Relaxed structures from a DFT study of one Ar atom in borosilicate glass with four B to 15 Si (modelled as Si30B8O72)

They can include metastable forms, forms that only their symmetry keeps from distorting, and reference structures, such as a clean host or a free molecule. Many lattices were held, and may come from another functional. Learned potentials proposed many of the starting structures, and made any amorphous part.

A cell of the film with one added Ar (1 Ar, 8 B, 72 O and 30 Si atoms), relaxed in r2SCAN+rVV10:
111
Lattice="11.4489 -0.1005 -0.371 -0.1003 11.3766 -0.0489 -0.3715 -0.049 11.5936" pbc="T T T"
O 6.856 5.481 -0.113
O 10.357 7.17 0.13
Si 2.624 10.591 0.103
Si 4.956 8.869 0.341
O 6.958 1.963 0.372
O 0.898 5.426 0.451
O 4.123 7.521 0.694
Si 10.173 8.669 0.722
O 11.286 3.335 0.848
O 4.046 10.134 0.772
B 0.977 4.154 0.945
O 6.427 8.821 0.987
O 2.175 3.564 1.177
O 9.015 4.649 1.283
Si 7.488 5.17 1.338
O 1.72 11.156 1.32
O 4.574 2.644 1.516
Si 6.187 2.497 1.683
O 8.944 8.652 1.76
Si 10.181 3.768 1.949
O 4.118 5.23 1.863
O 0.053 9.221 1.886
Si 3.511 3.74 2.049
O 6.699 3.982 2.08
O 7.397 6.563 2.134
Si 3.8 6.785 2.085
Si 7.453 8.181 2.079
O 11.034 0.225 2.313
Si 0.665 10.617 2.426
O 2.266 7.018 2.544
O 9.709 2.435 2.731
O 6.459 1.468 2.902
O 10.936 4.745 2.989
O 4.737 7.414 3.236
Si 10.55 1.244 3.463
O 7.002 8.735 3.521
O 3.161 3.571 3.627
B 10.661 5.839 3.742
O -0.039 7.064 3.898
O 1.33 10.343 3.881
Si 1.581 7.008 4.009
Si 5.52 8.495 4.132
O 4.754 9.912 4.145
O 9.584 0.541 4.547
Si 6.04 1.564 4.459
O 0.393 1.9 4.645
O 4.651 0.806 4.798
O 5.903 3.122 4.842
O 1.985 5.663 4.791
O 9.755 5.8 4.769
O 1.985 8.307 4.875
B 1.205 9.439 4.907
Si 2.85 4.327 5.03
B 4.31 10.862 5.01
O 7.173 0.934 5.406
O 5.698 7.879 5.591
Si 8.719 1.076 5.807
O 4.191 4.788 5.807
O 0.329 9.648 5.94
O 2.079 3.317 6.007
Si 1.179 1.988 6.062
Si 5.547 3.987 6.149
O 9.147 2.595 6.219
O 3.687 10.49 6.174
O 2.13 0.734 6.326
Si 10.263 5.831 6.315
O 6.713 5.062 6.414
O 11.026 4.446 6.634
Si 11.129 8.692 6.8
O -0.209 7.195 6.899
B 2.835 11.248 6.936
O 9.558 9.054 6.957
O 6.941 9.75 7.014
O 8.965 0.175 7.117
Si 6.06 8.391 7.061
Si 10.41 3.041 7.163
O 0.143 2.058 7.313
O 9.039 5.846 7.344
O 5.359 3.008 7.428
Si 7.471 5.811 7.616
Si 8.444 10.075 7.552
O 7.016 7.332 7.801
O 4.668 8.422 7.853
O 2.76 11.047 8.293
O 0.489 9.128 8.53
O 9.941 3.088 8.697
Si 5.25 2.5 8.958
O 7.143 5.053 9.002
O 3.953 1.586 9.133
Ar 1.956 4.319 9.249
O 2.594 7.644 9.248
Si 4.195 7.785 9.246
O 8.421 10.026 9.151
B 3.157 0.51 9.381
O 6.599 1.677 9.357
O 4.871 6.342 9.544
Si 1.196 8.297 9.731
B 9.452 3.705 9.82
O 5.096 3.767 9.964
Si 5.879 5.179 10.021
O 0.187 7.09 10.114
O 9.879 4.965 10.157
O 4.725 8.861 10.335
B 8.73 10.513 10.381
O 2.667 0.3 10.638
O 8.55 3.013 10.592
Si 7.556 1.729 10.675
O 8.402 0.366 10.849
Si 10.844 6.081 10.819
O 1.489 9.29 10.982
O 9.496 9.732 11.192

A cell of the film with one added Ar (1 Ar, 8 B, 72 O and 30 Si atoms), relaxed in r2SCAN+rVV10:
111
Lattice="11.4489 -0.1005 -0.371 -0.1003 11.3766 -0.0489 -0.3715 -0.049 11.5936" pbc="T T T"
O 9.868 9.822 -0.359
O 6.849 5.489 -0.107
O 10.268 7.188 0.083
Si 2.771 10.536 0.185
O 7.022 2.002 0.35
Si 5.061 8.795 0.334
O 0.818 5.436 0.412
O 4.255 7.425 0.667
Si 10.191 8.676 0.724
O 6.557 8.732 0.918
O 4.172 10.038 0.867
O 2.253 3.713 1.103
B 1.029 4.314 1.138
O 9.059 4.563 1.164
Si 7.548 5.15 1.309
O 4.625 2.679 1.389
O 1.869 11.096 1.413
Si 6.222 2.51 1.648
O 9.024 8.675 1.835
O 0.125 9.165 1.835
O 0.071 3.753 1.921
Si 3.57 3.722 2.02
O 4.202 5.217 2.021
O 6.763 3.976 2.089
O 7.532 6.532 2.142
Si 3.85 6.776 2.082
Si 7.534 8.154 2.085
Si 10.044 3.775 2.177
O 11.12 0.145 2.293
O 2.28 7.012 2.401
Si 0.749 10.532 2.441
O 9.67 2.268 2.629
O 6.4 1.466 2.87
O 4.704 7.492 3.241
Si 10.566 1.155 3.418
O -0.126 6.6 3.374
O 7.004 8.737 3.486
O 3.226 3.38 3.572
O 9.988 4.624 3.553
B 10.38 5.891 3.799
Si 1.435 6.802 3.762
O 1.329 10.22 3.927
Si 5.533 8.54 4.129
O 4.785 9.964 4.176
Si 6.038 1.55 4.442
O 9.62 0.425 4.51
O 1.944 5.479 4.525
O 0.372 1.875 4.62
O 4.63 0.845 4.843
O 1.601 8.031 4.785
O 5.992 3.1 4.868
Si 2.869 4.222 4.919
O 9.876 6.51 4.906
B 1.103 9.293 4.917
B 4.287 10.896 5.034
O 7.181 0.829 5.31
O 5.726 7.916 5.584
Si 8.719 1.017 5.723
O 4.192 4.762 5.683
Si 1.142 1.989 6.048
O 9.102 2.572 6.026
O 2.105 3.271 5.958
O 0.398 9.615 6.046
Si 5.55 4.001 6.125
O 3.618 10.5 6.16
O 2.031 0.718 6.421
O 10.903 4.536 6.398
O 6.695 5.098 6.418
Si 10.283 6.027 6.402
Si 10.305 3.138 6.974
O 9.596 9.084 7.002
O 6.959 9.768 7.035
B 2.787 11.24 6.97
O 8.962 0.199 7.093
Si 6.062 8.42 7.064
O 0.078 2.182 7.259
O -0.101 7.231 7.257
Si -0.267 8.848 7.323
O 5.321 3.058 7.425
O 9.024 5.919 7.382
Si 7.454 5.84 7.628
Si 8.463 10.102 7.565
O 6.985 7.354 7.827
O 4.656 8.452 7.836
O 2.797 11.027 8.33
O 9.752 3.26 8.472
O 0.498 9.284 8.681
Si 5.237 2.532 8.952
O 7.129 5.065 9.006
O 3.956 1.597 9.132
O 2.589 7.678 9.237
Si 4.192 7.807 9.231
O 8.455 10.044 9.164
O 6.598 1.72 9.336
B 3.236 0.476 9.418
O 4.864 6.362 9.532
B 9.397 3.782 9.684
Si 1.223 8.342 9.796
O 5.072 3.792 9.966
Si 5.863 5.198 10.024
O 9.865 5.011 10.068
O 0.191 7.156 10.159
O 4.745 8.867 10.326
B 8.746 10.538 10.394
O 8.609 3.015 10.507
Si 7.585 1.762 10.632
O 2.867 0.219 10.709
Ar 0.037 1.495 10.743
O 8.41 0.394 10.833
Si 10.795 6.114 10.791
O 1.596 9.26 11.079

A cell of the film with one added Ar (1 Ar, 8 B, 72 O and 30 Si atoms), relaxed in r2SCAN+rVV10:
111
Lattice="11.4489 -0.1005 -0.371 -0.1003 11.3766 -0.0489 -0.3715 -0.049 11.5936" pbc="T T T"
O 9.748 9.752 -0.333
O 6.837 5.473 -0.096
O 10.362 7.166 0.174
Si 2.671 10.557 0.158
O 6.907 1.988 0.377
O 0.887 5.398 0.441
Si 4.979 8.829 0.388
O 4.175 7.456 0.714
Si 10.148 8.659 0.774
O 11.246 3.332 0.87
O 4.048 10.055 0.882
B 0.944 4.134 0.958
O 6.463 8.794 1.006
O 2.134 3.534 1.202
O 8.966 4.613 1.309
O 1.751 11.157 1.348
Si 7.447 5.152 1.363
O 4.525 2.616 1.544
Si 6.14 2.49 1.699
O 4.067 5.199 1.925
O 8.962 8.595 1.862
O 0.041 9.255 1.886
Si 10.152 3.768 1.979
Si 3.463 3.706 2.086
O 6.636 3.978 2.102
Si 3.788 6.763 2.111
Si 7.452 8.153 2.131
O 7.367 6.537 2.173
O 11.064 0.258 2.332
Si 0.677 10.632 2.443
O 2.251 7.046 2.535
O 9.712 2.443 2.791
O 6.431 1.456 2.909
O 10.905 4.779 2.987
O 4.709 7.396 3.276
Si 10.566 1.25 3.501
O 6.968 8.722 3.556
O 3.11 3.521 3.661
B 10.636 5.878 3.734
O -0.047 7.091 3.894
O 1.331 10.345 3.9
Si 1.572 7.02 4.005
Si 5.483 8.491 4.163
O 4.718 9.909 4.164
Si 6.026 1.553 4.47
O 9.6 0.522 4.571
O 0.403 1.901 4.695
O 4.634 0.804 4.824
O 1.973 5.663 4.769
O 9.723 5.857 4.757
O 5.904 3.112 4.855
O 1.982 8.305 4.89
B 1.216 9.446 4.931
Si 2.826 4.326 5.045
B 4.272 10.862 5.026
O 7.169 0.909 5.395
O 5.659 7.895 5.63
Si 8.708 1.076 5.807
O 4.183 4.794 5.786
O 0.358 9.669 5.975
Si 1.166 2.017 6.122
O 2.059 3.351 6.061
Si 5.535 3.993 6.148
O 9.118 2.61 6.178
O 3.631 10.491 6.18
Si 10.234 5.871 6.303
O 2.115 0.775 6.435
O 6.695 5.073 6.422
O 10.992 4.478 6.6
Si 11.132 8.716 6.822
O -0.227 7.222 6.903
O 9.565 9.096 6.967
O 6.942 9.763 7.03
B 2.82 11.25 6.988
O 8.944 0.209 7.144
Si 10.355 3.087 7.138
Si 6.048 8.414 7.09
O 0.1 2.106 7.345
O 9.016 5.877 7.339
O 5.336 3.024 7.429
Si 7.45 5.824 7.626
Si 8.442 10.1 7.571
O 6.993 7.342 7.822
O 4.665 8.473 7.897
O 2.792 11.013 8.343
O 9.832 3.176 8.649
O 0.483 9.131 8.563
Si 5.214 2.524 8.96
O 7.13 5.06 9.013
O 3.911 1.614 9.126
O 8.425 10.03 9.168
O 2.589 7.645 9.274
Si 4.189 7.812 9.277
B 3.204 0.486 9.421
O 6.556 1.696 9.366
O 4.878 6.374 9.559
B 9.39 3.732 9.818
Si 1.192 8.298 9.762
O 5.055 3.797 9.959
Si 5.863 5.193 10.032
O 0.177 7.093 10.142
O 9.834 4.978 10.193
Ar -0.16 0.837 10.279
O 4.707 8.877 10.382
B 8.657 10.496 10.423
O 8.533 2.99 10.598
O 2.824 0.244 10.707
Si 7.507 1.729 10.686
Si 10.828 6.08 10.84
O 8.296 0.337 10.887
O 1.5 9.29 11.012

A cell of the film with one added Ar (1 Ar, 8 B, 72 O and 30 Si atoms), relaxed in r2SCAN+rVV10:
111
Lattice="11.4489 -0.1005 -0.371 -0.1003 11.3766 -0.0489 -0.3715 -0.049 11.5936" pbc="T T T"
O 9.692 9.758 -0.334
O 6.818 5.5 -0.138
O 10.51 7.202 0.087
Si 2.668 10.545 0.086
O 6.874 1.919 0.314
O 0.946 5.36 0.331
Si 4.977 8.814 0.316
O 4.133 7.467 0.651
Si 10.155 8.641 0.731
O 11.165 3.381 0.776
O 4.077 10.076 0.778
B 0.91 4.132 0.926
O 6.457 8.73 0.94
O 2.041 3.508 1.314
O 8.896 4.597 1.312
Si 7.376 5.12 1.328
O 1.765 11.123 1.292
O 4.443 2.634 1.392
Si 6.046 2.457 1.595
O 8.959 8.354 1.766
Si 10.138 3.815 1.946
O 4.007 5.217 1.883
O -0.042 9.336 1.922
O 6.554 3.93 2.012
Ar 8.214 11.158 2.045
Si 3.44 3.711 2.067
Si 3.751 6.788 2.057
Si 7.423 8.063 2.071
O 7.231 6.463 2.191
O 11.239 0.403 2.366
Si 0.718 10.664 2.435
O 2.216 7.082 2.491
O 10.93 4.896 2.847
O 6.241 1.469 2.852
O 9.794 2.522 2.855
O 4.673 7.443 3.212
Si 10.723 1.368 3.544
O 6.983 8.693 3.484
O 3.223 3.504 3.667
B 10.685 5.893 3.729
O 1.417 10.327 3.859
Si 1.605 7.034 3.992
O -0.015 7.131 3.966
Si 5.5 8.496 4.105
O 4.793 9.945 4.139
Si 6.078 1.582 4.448
O 9.842 0.597 4.657
O 0.541 2.091 4.709
O 2.022 5.649 4.7
O 5.971 3.134 4.844
O 9.825 5.747 4.785
O 2.068 8.299 4.878
B 1.305 9.445 4.904
O 4.759 0.8 4.962
Si 2.928 4.358 5.023
B 4.344 10.856 5.044
O 7.352 0.983 5.219
O 5.696 7.881 5.564
O 4.288 4.889 5.714
Si 8.833 1.133 5.805
O 0.441 9.68 5.941
Si 1.298 2.098 6.145
O 2.223 3.413 6.118
Si 5.598 4.036 6.116
O 3.629 10.442 6.137
O 9.235 2.647 6.261
Si 10.319 5.855 6.334
O 2.214 0.813 6.372
O 6.793 5.073 6.393
O 11.103 4.5 6.726
O -0.178 7.242 6.876
O 9.601 9.13 6.857
B 2.856 11.245 6.938
Si 6.093 8.412 7.018
O 6.975 9.772 6.955
O 8.945 0.236 7.138
Si -0.278 8.839 7.139
Si 10.485 3.086 7.226
O 0.243 2.128 7.382
O 5.322 3.077 7.394
O 9.086 5.884 7.355
Si 8.474 10.103 7.506
Si 7.514 5.837 7.606
O 7.05 7.359 7.763
O 4.713 8.48 7.825
O 2.811 11.016 8.291
O 0.476 9.162 8.534
O 9.992 3.096 8.754
Si 5.192 2.543 8.913
O 7.15 5.081 8.983
O 3.882 1.641 9.089
O 8.49 9.965 9.104
O 2.613 7.675 9.162
Si 4.213 7.815 9.192
O 6.529 1.696 9.298
B 3.173 0.507 9.367
O 4.881 6.369 9.477
Si 1.214 8.289 9.685
B 9.424 3.719 9.839
O 5.066 3.804 9.929
Si 5.87 5.204 9.982
O 0.234 7.04 10.015
O 9.821 4.992 10.177
O 4.729 8.861 10.312
B 8.675 10.486 10.347
O 2.735 0.261 10.634
Si 7.489 1.729 10.612
O 8.472 3.026 10.555
O 8.346 0.367 10.726
Si 10.89 6.067 10.751
O 1.513 9.25 10.966

A cell of the film (8 B, 72 O and 30 Si atoms), relaxed in r2SCAN+rVV10:
110
Lattice="11.4489 -0.1005 -0.371 -0.1003 11.3766 -0.0489 -0.3715 -0.049 11.5936" pbc="T T T"
O 6.851 5.471 -0.124
O 10.385 7.176 0.127
Si 2.614 10.585 0.098
Si 4.94 8.863 0.348
O 6.936 1.949 0.367
O 0.913 5.406 0.402
O 4.111 7.511 0.696
Si 10.172 8.67 0.722
O 11.273 3.337 0.821
O 4.026 10.123 0.786
B 0.974 4.144 0.925
O 6.413 8.813 0.991
O 2.164 3.552 1.189
O 9.005 4.643 1.282
Si 7.477 5.159 1.329
O 1.704 11.161 1.306
O 4.561 2.627 1.538
Si 6.177 2.485 1.684
O 8.935 8.63 1.75
Si 10.185 3.776 1.937
O 4.113 5.218 1.865
O 0.039 9.234 1.901
Si 3.5 3.732 2.061
O 6.687 3.972 2.07
O 7.379 6.551 2.128
Si 3.791 6.773 2.087
Si 7.443 8.167 2.074
O 11.045 0.244 2.333
Si 0.664 10.628 2.429
O 2.256 6.995 2.55
O 9.728 2.456 2.75
O 6.469 1.463 2.905
O 10.961 4.772 2.943
O 4.728 7.408 3.236
Si 10.566 1.265 3.483
O 7 8.719 3.52
O 3.143 3.577 3.638
B 10.678 5.832 3.74
O -0.042 7.075 3.921
O 1.348 10.351 3.875
Si 1.579 7.009 4.019
Si 5.515 8.491 4.127
O 4.758 9.913 4.13
Si 6.051 1.571 4.462
O 9.6 0.565 4.57
O 0.41 1.919 4.667
O 4.669 0.803 4.805
O 5.893 3.13 4.828
O 1.97 5.665 4.812
O 9.789 5.741 4.777
O 1.999 8.314 4.868
B 1.22 9.447 4.9
Si 2.848 4.337 5.043
B 4.318 10.859 5.003
O 7.19 0.968 5.42
O 5.686 7.886 5.591
Si 8.733 1.1 5.829
O 4.197 4.811 5.796
O 0.341 9.654 5.93
O 2.1 3.324 6.037
Si 1.199 1.996 6.083
Si 5.546 3.996 6.138
O 3.691 10.481 6.162
O 2.147 0.736 6.334
O 9.173 2.613 6.253
Si 10.282 5.821 6.327
O 6.721 5.062 6.399
O 11.061 4.455 6.696
Si 11.132 8.7 6.786
O -0.212 7.203 6.888
O 9.562 9.069 6.936
B 2.848 11.24 6.934
O 6.947 9.756 7.006
O 8.965 0.189 7.136
Si 6.064 8.398 7.057
Si 10.438 3.045 7.201
O 0.167 2.06 7.339
O 9.043 5.84 7.339
O 5.35 3.015 7.413
Si 8.449 10.08 7.548
Si 7.474 5.811 7.606
O 7.023 7.334 7.786
O 4.679 8.439 7.859
O 2.781 11.03 8.29
O 0.487 9.133 8.52
O 9.972 3.075 8.737
Si 5.226 2.511 8.945
O 7.132 5.053 8.988
O 3.922 1.603 9.118
O 8.432 10.008 9.147
O 2.592 7.646 9.234
Si 4.192 7.797 9.244
B 3.156 0.506 9.374
O 6.569 1.683 9.352
O 4.874 6.359 9.542
Si 1.191 8.294 9.718
B 9.443 3.704 9.836
O 5.068 3.782 9.944
Si 5.87 5.184 10.009
O 0.181 7.082 10.086
O 9.85 4.973 10.166
O 4.705 8.87 10.342
B 8.723 10.51 10.376
O 2.674 0.288 10.632
O 8.521 3.015 10.587
Si 7.532 1.726 10.665
O 8.384 0.364 10.828
Si 10.846 6.079 10.802
O 1.478 9.283 10.976
O 9.486 9.741 11.203
